Relaxed structures from a DFT study of C on Ga's site at the intrinsic stacking fault on (111) in GaP (F-43m)

They can include metastable forms, forms that only their symmetry keeps from distorting, and reference structures, such as a clean host or a free molecule. Many lattices were held, and may come from another functional. Learned potentials proposed many of the starting structures, and made any amorphous part.

A periodic cell with the fault and a point defect at one site (1 C, 95 Ga and 96 P atoms, charge +1), relaxed in r2SCAN:
192
Lattice="11.5961 -6.695 0 0 13.3901 0 0 0 25.2799" pbc="T T T"
P 9.658 -3.343 2.345
P -0.001 0 2.347
P 3.867 0 2.347
P 1.933 3.349 2.347
P 5.804 3.352 2.345
P 1.933 10.037 2.345
P 5.801 -3.347 2.359
P 7.733 -0.001 2.359
P 9.661 3.348 2.359
P 0.001 6.698 2.359
P 3.865 6.698 2.359
P 7.729 6.694 2.359
Ga 7.735 -4.465 3.15
Ga 11.591 -4.459 3.125
Ga 5.797 -1.114 3.142
Ga 9.668 -1.117 3.15
Ga 3.872 2.236 3.125
Ga 7.728 2.23 3.15
Ga 1.933 5.579 3.142
Ga 5.794 5.579 3.15
Ga 9.665 5.581 3.142
Ga 0 8.932 3.15
Ga 3.867 8.932 3.15
Ga 1.933 12.268 3.125
P 7.739 -4.469 5.528
P 11.59 -4.459 5.496
P 5.799 -1.116 5.517
P 9.674 -1.119 5.528
P 3.874 2.237 5.496
P 7.724 2.226 5.528
P 1.933 5.58 5.516
P 5.789 5.576 5.528
P 9.664 5.58 5.517
P -0.001 8.937 5.528
P 3.868 8.937 5.528
P 1.933 12.266 5.496
Ga 1.934 1.117 6.224
Ga 9.678 -5.586 6.316
Ga 3.866 -2.215 6.316
Ga 7.734 -2.232 6.3
Ga 5.785 1.108 6.316
Ga 9.664 1.117 6.311
Ga 0.015 4.456 6.316
Ga 3.852 4.456 6.316
Ga 7.73 4.463 6.3
Ga 1.934 7.814 6.3
Ga 5.799 7.811 6.311
Ga 0.001 11.175 6.316
P 1.933 1.116 8.589
P 9.693 -5.587 8.702
P 3.859 -2.203 8.702
P 7.727 -2.229 8.669
P 5.77 1.107 8.702
P 9.664 1.116 8.686
P 0.022 4.442 8.702
P 3.844 4.442 8.702
P 7.736 4.466 8.669
P 1.933 7.806 8.669
P 5.799 7.811 8.686
P 0.008 11.188 8.702
Ga 5.791 -3.338 9.466
Ga 9.659 -3.345 9.452
Ga 0.07 0.04 9.502
Ga 3.797 0.04 9.502
Ga 7.719 0.001 9.466
Ga 1.933 3.267 9.502
Ga 5.803 3.35 9.452
Ga 9.672 3.358 9.466
Ga 0.006 6.683 9.466
Ga 3.861 6.683 9.466
Ga 7.744 6.696 9.466
Ga 1.933 10.037 9.452
P 5.743 -3.298 11.844
P 9.633 -3.33 11.827
P 7.66 0.022 11.844
P 5.829 3.364 11.827
P 9.719 3.398 11.843
P 0.016 6.621 11.844
P 3.85 6.621 11.844
P 7.803 6.717 11.844
P 1.933 10.006 11.827
P 0.311 0.179 11.948
P 3.555 0.178 11.948
P 1.932 2.987 11.949
Ga 7.701 -2.215 12.643
C 1.932 1.113 12.604
Ga 9.663 1.116 12.629
Ga 7.761 4.48 12.643
Ga 1.933 7.775 12.643
Ga 5.798 7.809 12.629
Ga 9.751 -5.528 12.653
Ga 5.71 1.166 12.653
Ga -0.001 4.361 12.653
Ga 3.865 4.36 12.652
Ga 0.089 11.208 12.653
Ga 3.777 11.207 12.653
P 1.933 1.115 14.619
P 9.658 -5.569 15.009
P 7.729 -2.231 15.012
P 11.584 -2.233 15.009
P 5.803 1.125 15.009
P 9.663 1.115 14.999
P 3.877 4.461 15.009
P 7.732 4.464 15.011
P 1.933 7.808 15.012
P 5.798 7.81 14.999
P 0.007 11.148 15.009
P 3.859 11.147 15.009
Ga 0.019 0.01 15.691
Ga 3.847 0.009 15.691
Ga 1.932 3.326 15.691
Ga 9.657 -3.345 15.816
Ga 7.736 -0.002 15.8
Ga 11.594 0.005 15.8
Ga 5.804 3.35 15.815
Ga 9.66 3.343 15.8
Ga 3.867 6.699 15.8
Ga 7.725 6.693 15.8
Ga 1.933 10.035 15.816
Ga 5.802 10.037 15.8
P 0.034 0.019 18.08
P 3.831 0.019 18.08
P 1.932 3.308 18.08
P 9.659 -3.346 18.17
P 7.726 0.006 18.158
P 11.592 -0.007 18.158
P 5.801 3.349 18.17
P 9.67 3.347 18.157
P 3.869 6.688 18.157
P 7.734 6.701 18.157
P 1.932 10.038 18.171
P 5.79 10.042 18.158
Ga 1.932 -1.11 18.93
Ga 5.774 -1.103 18.909
Ga 0.005 2.228 18.93
Ga 3.86 2.228 18.93
Ga 1.932 5.551 18.908
Ga 9.687 5.592 18.908
Ga 7.725 -4.46 18.956
Ga 9.657 -1.114 18.956
Ga 7.736 2.235 18.956
Ga 5.804 5.581 18.956
Ga 0.001 8.92 18.956
Ga 3.864 8.919 18.956
P 7.727 -4.461 21.318
P 1.932 -1.111 21.299
P 5.782 -1.107 21.284
P 9.659 -1.114 21.318
P 0.003 2.229 21.298
P 3.861 2.229 21.299
P 7.733 2.234 21.318
P 1.932 5.562 21.284
P 5.801 5.581 21.318
P 9.678 5.588 21.284
P 0 8.923 21.318
P 3.865 8.923 21.318
Ga 9.665 -5.578 22.097
Ga 3.862 -2.23 22.097
Ga 7.717 -2.224 22.093
Ga 1.932 1.116 22.1
Ga 5.795 1.117 22.097
Ga 9.663 1.116 22.113
Ga -0.001 4.46 22.097
Ga 3.865 4.46 22.097
Ga 7.743 4.471 22.094
Ga 1.932 7.796 22.093
Ga 5.798 7.811 22.113
Ga 0.002 11.16 22.097
P 9.663 -5.578 24.467
P 3.865 -2.231 24.467
P 7.722 -2.227 24.464
P 1.932 1.116 24.468
P 5.798 1.117 24.467
P 9.663 1.116 24.479
P -0.001 4.464 24.467
P 3.866 4.464 24.467
P 7.739 4.469 24.465
P 1.932 7.802 24.464
P 5.798 7.812 24.479
P 0 11.159 24.467
Ga 5.797 -3.346 25.266
Ga 9.658 -3.344 25.252
Ga -0.001 0 25.257
Ga 3.865 0.001 25.257
Ga 7.729 0.001 25.266
Ga 1.933 3.349 25.257
Ga 9.665 3.349 25.266
Ga 5.804 3.351 25.252
Ga 0 6.694 25.266
Ga 3.865 6.694 25.266
Ga 7.732 6.696 25.266
Ga 1.933 10.037 25.252

A periodic cell with the fault and a point defect at one site (1 C, 95 Ga and 96 P atoms, charge +1), relaxed in r2SCAN:
192
Lattice="11.5961 -6.695 0 0 13.3901 0 0 0 25.2799" pbc="T T T"
P 0.002 0 2.348
P 5.821 -3.36 2.376
P 9.665 -3.342 2.36
P 3.871 -0.003 2.36
P 7.732 0 2.35
P 5.779 3.336 2.376
P 9.661 3.345 2.36
P 1.934 3.353 2.36
P 0.002 6.719 2.376
P 3.867 6.695 2.35
P 7.728 6.693 2.36
P 1.939 10.04 2.36
Ga 1.935 -1.116 3.126
Ga 5.808 -1.122 3.143
Ga 9.667 -1.106 3.143
Ga 0.002 2.233 3.126
Ga 7.723 2.228 3.143
Ga 1.933 5.589 3.143
Ga 5.792 5.573 3.143
Ga 9.665 5.579 3.127
Ga 3.876 8.923 3.143
Ga 7.759 -4.478 3.179
Ga 3.841 2.217 3.179
Ga 0.002 8.957 3.179
P 1.942 -1.121 5.502
P 5.813 -1.126 5.515
P 9.666 -1.099 5.515
P 0.001 2.241 5.502
P 7.716 2.224 5.515
P 1.932 5.596 5.515
P 5.785 5.569 5.515
P 9.656 5.574 5.502
P 3.882 8.919 5.515
P 7.782 -4.492 5.577
P 3.817 2.203 5.576
P 0.001 8.984 5.576
Ga 9.742 -5.624 6.347
Ga 3.879 -2.239 6.284
Ga 7.75 -2.24 6.308
Ga 1.857 1.071 6.347
Ga 5.783 1.104 6.308
Ga 9.663 1.135 6.308
Ga 0.001 4.477 6.284
Ga 3.849 4.455 6.308
Ga 7.72 4.456 6.284
Ga 1.935 7.83 6.308
Ga 5.816 7.799 6.308
Ga 0.001 11.247 6.347
P 3.891 -2.247 8.649
P 7.705 4.448 8.649
P 0 4.492 8.649
P 7.787 -2.277 8.673
P 5.731 1.089 8.673
P 9.674 1.186 8.673
P 3.809 4.418 8.673
P 5.865 7.784 8.673
P 1.922 7.881 8.673
P 9.971 -5.758 8.784
P 1.624 0.937 8.783
P 0 11.513 8.784
C 0 0 9.441
Ga 5.827 -3.365 9.461
Ga 9.75 -3.399 9.48
Ga 3.778 -0.05 9.48
Ga 7.731 0 9.464
Ga 1.846 3.296 9.48
Ga 5.769 3.33 9.461
Ga 9.665 3.447 9.48
Ga 7.818 6.645 9.48
Ga 0 6.728 9.461
Ga 3.866 6.694 9.464
Ga 1.931 10.142 9.48
P 11.594 6.694 11.459
P 9.666 -3.337 11.836
P 3.871 -0.01 11.835
P 7.729 -0.001 11.834
P 5.796 3.346 11.831
P 9.65 3.344 11.836
P 1.927 3.357 11.836
P -0.001 6.694 11.831
P 3.864 6.694 11.834
P 7.722 6.685 11.836
P 1.943 10.04 11.836
P 5.797 10.042 11.831
Ga 1.915 1.106 12.526
Ga 11.594 4.48 12.527
Ga 9.677 7.801 12.527
Ga 7.721 -2.231 12.634
Ga 11.595 -2.226 12.643
Ga 5.802 1.121 12.633
Ga 9.664 1.106 12.634
Ga 3.872 4.464 12.634
Ga 7.724 4.459 12.643
Ga 1.929 7.802 12.634
Ga 5.791 7.816 12.634
Ga 3.869 11.154 12.643
P 9.691 -5.596 14.927
P 1.902 1.098 14.927
P 11.595 4.497 14.927
P 3.87 -2.235 15.006
P 7.733 -2.234 15.003
P 5.793 1.114 15.002
P 9.663 1.12 15.003
P -0.001 4.469 15.006
P 3.861 4.46 15.002
P 7.724 4.46 15.006
P 1.931 7.815 15.003
P 5.801 7.809 15.003
Ga 5.802 -3.351 15.801
Ga 9.668 -3.365 15.769
Ga -0.001 0 15.79
Ga 3.846 0.003 15.769
Ga 7.73 0 15.798
Ga 1.926 3.33 15.769
Ga 5.792 3.344 15.801
Ga 9.674 3.361 15.769
Ga -0.001 6.701 15.801
Ga 3.865 6.695 15.798
Ga 7.748 6.698 15.769
Ga 1.92 10.056 15.769
P 9.663 -3.358 18.139
P 3.855 0.005 18.139
P 1.932 3.337 18.139
P 9.672 3.353 18.139
P 7.74 6.7 18.139
P 1.923 10.048 18.139
P 5.797 -3.347 18.161
P 0 0 18.153
P 7.73 0 18.159
P 5.799 3.348 18.161
P 0 6.694 18.161
P 3.865 6.695 18.159
Ga 7.732 -4.464 18.946
Ga 1.933 -1.116 18.946
Ga 5.79 -1.111 18.941
Ga 9.663 -1.125 18.941
Ga 0 2.232 18.946
Ga 3.864 2.231 18.946
Ga 7.738 2.236 18.941
Ga 1.933 5.57 18.941
Ga 5.806 5.584 18.941
Ga 9.663 5.579 18.946
Ga 0 8.928 18.946
Ga 3.857 8.931 18.941
P 7.732 -4.463 21.313
P 1.935 -1.116 21.316
P 5.795 -1.114 21.311
P 9.665 -1.12 21.311
P 0.001 2.233 21.316
P 3.866 2.232 21.312
P 7.735 2.235 21.311
P 1.933 5.575 21.311
P 5.803 5.582 21.311
P 9.664 5.579 21.316
P 0.001 8.927 21.313
P 3.863 8.93 21.311
Ga 9.664 -5.578 22.105
Ga 3.867 -2.232 22.112
Ga 7.729 -2.231 22.101
Ga 1.935 1.117 22.104
Ga 5.801 1.118 22.101
Ga 9.665 1.114 22.101
Ga 0.001 4.465 22.112
Ga 3.869 4.464 22.101
Ga 7.731 4.463 22.112
Ga 1.933 7.809 22.101
Ga 5.798 7.813 22.101
Ga 0.001 11.158 22.105
P 9.664 -5.578 24.476
P 3.873 -2.234 24.486
P 7.732 -2.231 24.473
P 1.936 1.117 24.475
P 5.8 1.117 24.473
P 9.666 1.116 24.473
P 0.002 4.47 24.486
P 3.868 4.464 24.473
P 7.727 4.461 24.486
P 1.934 7.811 24.473
P 5.8 7.812 24.473
P 0.002 11.157 24.476
Ga 5.809 -3.352 25.276
Ga 9.664 -3.346 25.265
Ga 0.002 0.001 25.256
Ga 3.869 0.002 25.265
Ga 7.733 0.001 25.259
Ga 1.936 3.349 25.265
Ga 5.791 3.343 25.276
Ga 9.665 3.346 25.265
Ga 0.002 6.706 25.276
Ga 3.867 6.696 25.259
Ga 7.731 6.697 25.265
Ga 1.935 10.041 25.265

A periodic cell with the fault and a point defect at one site (1 C, 95 Ga and 96 P atoms, charge +1), relaxed in r2SCAN:
192
Lattice="11.5961 -6.695 0 0 13.3901 0 0 0 25.2799" pbc="T T T"
P 5.791 -3.343 2.339
P 9.664 -3.348 2.343
P 0.001 0 2.346
P 3.866 0 2.343
P 1.934 3.347 2.343
P 9.665 3.347 2.343
P 5.807 3.352 2.339
P 0.001 6.686 2.339
P 7.732 6.695 2.343
P 1.933 10.042 2.343
P 7.732 0 2.356
P 3.866 6.695 2.356
Ga 7.726 -4.46 3.127
Ga 1.935 -1.117 3.134
Ga 5.797 -1.116 3.142
Ga 9.665 -1.118 3.142
Ga 0.001 2.233 3.134
Ga 3.872 2.234 3.127
Ga 7.733 2.233 3.142
Ga 1.933 5.577 3.142
Ga 5.801 5.579 3.142
Ga 9.663 5.578 3.134
Ga 0.001 8.92 3.127
Ga 3.865 8.928 3.142
P 7.724 -4.46 5.5
P 1.934 -1.116 5.505
P 5.797 -1.118 5.516
P 9.665 -1.115 5.516
P 0 2.234 5.504
P 3.871 2.235 5.5
P 7.729 2.233 5.516
P 1.93 5.58 5.516
P 5.798 5.577 5.516
P 9.661 5.579 5.504
P 0 8.92 5.5
P 3.867 8.929 5.516
Ga 9.657 -5.575 6.278
Ga 3.862 -2.23 6.307
Ga 7.734 -2.232 6.303
Ga 1.938 1.12 6.279
Ga 5.795 1.113 6.303
Ga 9.662 1.12 6.303
Ga 0 4.461 6.306
Ga 3.862 4.463 6.303
Ga 7.733 4.465 6.306
Ga 1.934 7.815 6.303
Ga 5.8 7.809 6.303
Ga 0 11.152 6.279
P 9.656 -5.575 8.649
P 1.938 1.12 8.65
P 11.595 4.457 8.65
P 3.86 -2.229 8.684
P 7.736 -2.234 8.679
P 5.791 1.112 8.679
P 9.662 1.123 8.679
P -0.001 4.459 8.684
P 3.858 4.461 8.679
P 7.734 4.466 8.684
P 1.932 7.818 8.679
P 5.803 7.807 8.679
Ga -0.001 0.001 9.387
Ga 9.666 -3.36 9.477
Ga 5.798 -3.347 9.461
Ga 3.851 0.004 9.478
Ga 7.73 0 9.468
Ga 1.928 3.335 9.478
Ga 5.796 3.347 9.461
Ga 9.672 3.358 9.478
Ga -0.001 6.696 9.461
Ga 3.864 6.695 9.468
Ga 7.743 6.699 9.477
Ga 1.922 10.053 9.478
P 11.595 -6.695 11.763
P 5.798 -3.348 11.842
P 5.795 3.347 11.842
P -0.001 6.697 11.842
P 9.669 -3.378 11.876
P 3.834 0.01 11.877
P 7.729 0 11.855
P 1.925 3.317 11.877
P 9.685 3.369 11.877
P 3.865 6.695 11.855
P 7.76 6.705 11.876
P 1.908 10.064 11.876
Ga 3.866 -2.233 12.632
Ga 7.735 -2.241 12.638
Ga 11.595 -2.229 12.631
Ga 5.785 1.115 12.638
Ga 9.668 1.126 12.638
Ga 3.858 4.454 12.638
Ga 7.727 4.462 12.631
Ga 1.926 7.821 12.638
Ga 5.808 7.811 12.638
Ga 9.732 -5.619 12.679
Ga 1.861 1.076 12.68
Ga 11.595 4.544 12.68
P 7.782 -2.28 15.014
P 3.889 -2.246 15.009
P 5.73 1.095 15.014
P 9.679 1.185 15.014
P 3.814 4.415 15.014
P 7.706 4.449 15.008
P 0 4.492 15.008
P 5.866 7.79 15.014
P 1.917 7.879 15.014
P 9.972 -5.757 15.125
P 1.624 0.938 15.126
P -0.001 11.514 15.126
Ga 5.826 -3.363 15.808
Ga 9.742 -3.401 15.82
C 0.001 0 15.789
Ga 3.78 -0.041 15.821
Ga 7.731 0 15.796
Ga 1.854 3.294 15.821
Ga 5.77 3.331 15.808
Ga 9.671 3.442 15.821
Ga 0 6.727 15.808
Ga 3.866 6.695 15.796
Ga 7.817 6.654 15.82
Ga 1.925 10.137 15.821
P 0.002 0 17.777
P 5.803 -3.351 18.166
P 9.659 -3.346 18.165
P 3.872 0.003 18.166
P 7.732 -0.001 18.155
P 5.796 3.345 18.166
P 9.665 3.34 18.166
P 1.94 3.35 18.166
P 0.001 6.699 18.166
P 3.867 6.694 18.155
P 7.727 6.698 18.165
P 1.933 10.035 18.166
Ga 1.915 -1.105 18.849
Ga 0.002 2.209 18.849
Ga 9.684 5.59 18.849
Ga 7.73 -4.463 18.963
Ga 5.807 -1.121 18.954
Ga 9.664 -1.108 18.953
Ga 3.869 2.233 18.963
Ga 7.725 2.226 18.954
Ga 1.934 5.588 18.954
Ga 5.792 5.575 18.953
Ga 0.001 8.924 18.963
Ga 3.874 8.922 18.954
P 1.9 -1.096 21.238
P 0.002 2.19 21.238
P 9.701 5.599 21.238
P 7.733 -4.464 21.32
P 5.797 -1.112 21.312
P 9.663 -1.122 21.312
P 3.868 2.231 21.321
P 7.738 2.231 21.312
P 1.937 5.574 21.312
P 5.803 5.583 21.312
P 0.002 8.925 21.321
P 3.862 8.926 21.312
Ga 9.671 -5.583 22.089
Ga 3.844 -2.219 22.063
Ga 7.728 -2.232 22.109
Ga 1.93 1.112 22.089
Ga 5.804 1.119 22.109
Ga 9.667 1.11 22.109
Ga 0.002 4.435 22.063
Ga 3.873 4.464 22.109
Ga 7.757 4.476 22.063
Ga 1.933 7.805 22.109
Ga 5.797 7.814 22.109
Ga 0.002 11.164 22.089
P 3.853 -2.224 24.439
P 0.002 4.446 24.439
P 7.747 4.471 24.439
P 9.669 -5.582 24.456
P 7.73 -2.231 24.472
P 1.931 1.113 24.457
P 5.803 1.117 24.472
P 9.666 1.112 24.472
P 3.87 4.464 24.472
P 1.934 7.807 24.472
P 5.797 7.812 24.472
P 0.002 11.162 24.457
Ga 5.787 -3.341 25.248
Ga 5.813 3.354 25.248
Ga 0.002 6.68 25.248
Ga 9.666 -3.351 25.253
Ga 0.002 -0.001 25.258
Ga 3.865 0 25.253
Ga 7.733 -0.001 25.267
Ga 1.934 3.344 25.253
Ga 9.668 3.348 25.253
Ga 3.867 6.694 25.267
Ga 7.735 6.696 25.253
Ga 1.933 10.043 25.253

A periodic cell with the fault and a point defect at one site (1 C, 95 Ga and 96 P atoms, charge +1), relaxed in r2SCAN:
192
Lattice="11.5961 -6.695 0 0 13.3901 0 0 0 25.2799" pbc="T T T"
Ga 9.69 -3.362 0.025
Ga 5.771 3.333 0.025
Ga 1.933 10.074 0.025
P 3.874 -0.004 2.348
P 1.933 3.358 2.348
P 11.587 6.691 2.348
P 5.813 -3.353 2.359
P 9.714 -3.375 2.422
P 7.743 -0.009 2.359
P 5.748 3.319 2.422
P 9.649 3.342 2.359
P 0.002 6.712 2.359
P 3.863 6.712 2.359
P 7.718 6.686 2.359
P 1.933 10.102 2.422
Ga 5.81 -1.122 3.133
Ga 1.933 5.594 3.133
Ga 9.652 5.573 3.133
Ga 7.747 -4.473 3.151
Ga 9.68 -1.122 3.151
Ga 1.933 -1.025 3.194
Ga 0.078 2.188 3.194
Ga 3.787 2.187 3.194
Ga 7.716 2.222 3.151
Ga 11.595 2.252 3.151
Ga 5.781 5.572 3.151
Ga 3.867 8.946 3.151
P 7.796 -4.488 5.517
P 9.717 -1.158 5.517
P 5.82 -1.128 5.501
P 7.667 2.208 5.517
P 5.746 5.537 5.517
P 1.933 5.604 5.501
P 9.643 5.567 5.501
P 0.011 8.995 5.517
P 3.855 8.994 5.517
P 1.933 -0.761 5.635
P 0.307 2.055 5.635
P 3.56 2.055 5.635
Ga 9.751 -5.62 6.32
Ga 7.759 -2.247 6.298
Ga 3.858 -2.137 6.32
C 1.934 1.117 6.303
Ga 5.713 1.075 6.32
Ga 9.664 1.117 6.304
Ga 0.079 4.41 6.32
Ga 3.788 4.41 6.32
Ga 7.704 4.448 6.299
Ga 1.933 7.843 6.298
Ga 5.799 7.811 6.304
Ga 0.008 11.255 6.32
P 1.933 1.116 8.291
P 7.735 -2.234 8.657
P 11.592 -2.226 8.664
P 5.806 1.117 8.664
P 9.664 1.116 8.662
P 3.87 4.469 8.664
P 7.727 4.461 8.657
P 11.593 4.457 8.664
P 1.933 7.815 8.657
P 5.798 7.811 8.662
P 9.656 7.812 8.664
P 3.869 11.151 8.664
Ga 0.017 0.009 9.357
Ga 3.85 0.009 9.358
Ga 1.933 3.329 9.358
Ga 5.81 -3.35 9.461
Ga 9.662 -3.346 9.458
Ga 7.739 -0.009 9.46
Ga 5.801 3.349 9.459
Ga 9.653 3.345 9.46
Ga 0.004 6.706 9.461
Ga 3.862 6.706 9.46
Ga 7.723 6.687 9.46
Ga 1.933 10.04 9.458
P 5.797 -3.346 11.829
P 9.661 -3.346 11.825
P 0.031 0.017 11.757
P 3.836 0.017 11.757
P 7.729 0.001 11.829
P 1.933 3.312 11.757
P 5.801 3.349 11.825
P 9.666 3.349 11.829
P 0.001 6.692 11.829
P 3.865 6.692 11.829
P 7.734 6.695 11.829
P 1.933 10.039 11.825
Ga 9.681 -5.583 12.598
Ga 3.86 -2.215 12.599
Ga 7.729 -2.23 12.629
Ga 1.933 1.116 12.628
Ga 5.781 1.112 12.599
Ga 9.664 1.116 12.631
Ga 0.012 4.45 12.599
Ga 3.853 4.45 12.599
Ga 7.734 4.465 12.629
Ga 1.933 7.808 12.629
Ga 5.798 7.81 12.631
Ga 0.006 11.175 12.598
P 9.672 -5.584 14.98
P 3.867 -2.222 14.981
P 7.733 -2.233 15.001
P 1.933 1.116 14.999
P 5.791 1.111 14.981
P 9.664 1.116 15.004
P 0.009 4.46 14.981
P 3.858 4.459 14.981
P 7.729 4.462 15.001
P 1.933 7.814 15.001
P 5.799 7.811 15.004
P 0 11.168 14.98
Ga 9.672 -3.352 15.779
Ga 5.796 -3.344 15.789
Ga 0 0 15.795
Ga 3.866 0 15.795
Ga 7.726 0.001 15.788
Ga 1.933 3.348 15.795
Ga 5.791 3.343 15.78
Ga 9.667 3.352 15.788
Ga 0.002 6.691 15.789
Ga 3.864 6.69 15.788
Ga 7.737 6.696 15.788
Ga 1.933 10.051 15.779
P 9.666 -3.348 18.149
P 5.796 3.347 18.149
P 1.933 10.045 18.149
P 5.796 -3.345 18.157
P 3.867 0 18.163
P 7.728 0.001 18.157
P 1.933 3.349 18.163
P 9.666 3.35 18.157
P 0.001 6.692 18.157
P 3.865 6.692 18.157
P 7.734 6.696 18.157
P 11.595 6.694 18.163
Ga 7.732 -4.461 18.943
Ga 11.595 -4.462 18.949
Ga 1.933 -1.117 18.949
Ga 9.662 -1.117 18.943
Ga 3.867 2.233 18.949
Ga 7.73 2.234 18.943
Ga 5.8 5.578 18.943
Ga 0.002 8.927 18.943
Ga 3.863 8.927 18.943
Ga 5.8 -1.116 18.957
Ga 1.933 5.581 18.957
Ga 9.662 5.578 18.957
P 7.731 -4.462 21.316
P 11.594 -4.462 21.32
P 5.803 -1.118 21.331
P 9.663 -1.116 21.316
P 3.867 2.233 21.32
P 7.729 2.233 21.316
P 1.932 5.586 21.331
P 5.797 5.579 21.316
P 9.657 5.577 21.332
P 0.001 8.928 21.316
P 3.864 8.928 21.316
P 1.932 12.273 21.32
Ga 9.661 -5.577 22.11
Ga 7.74 -2.236 22.12
Ga 11.594 -2.23 22.11
Ga 1.932 1.117 22.1
Ga 5.8 1.118 22.11
Ga 9.663 1.117 22.101
Ga 3.867 4.465 22.11
Ga 7.72 4.458 22.12
Ga 1.933 7.823 22.12
Ga 5.798 7.812 22.101
Ga -0.001 11.157 22.11
Ga 3.865 11.157 22.11
P 3.869 -2.233 24.485
P 7.752 -2.243 24.501
P 1.932 1.117 24.472
P 5.801 1.114 24.485
P 9.663 1.117 24.474
P 0 4.469 24.485
P 3.864 4.469 24.485
P 7.709 4.452 24.501
P 11.591 4.462 24.485
P 1.932 7.836 24.501
P 5.798 7.812 24.474
P 9.659 7.809 24.485
Ga 5.807 -3.35 25.267
Ga -0.001 0.001 25.252
Ga 3.866 0 25.252
Ga 7.738 -0.005 25.267
Ga 1.932 3.349 25.252
Ga 9.654 3.345 25.267
Ga 0.002 6.706 25.267
Ga 3.863 6.705 25.267
Ga 7.723 6.69 25.267
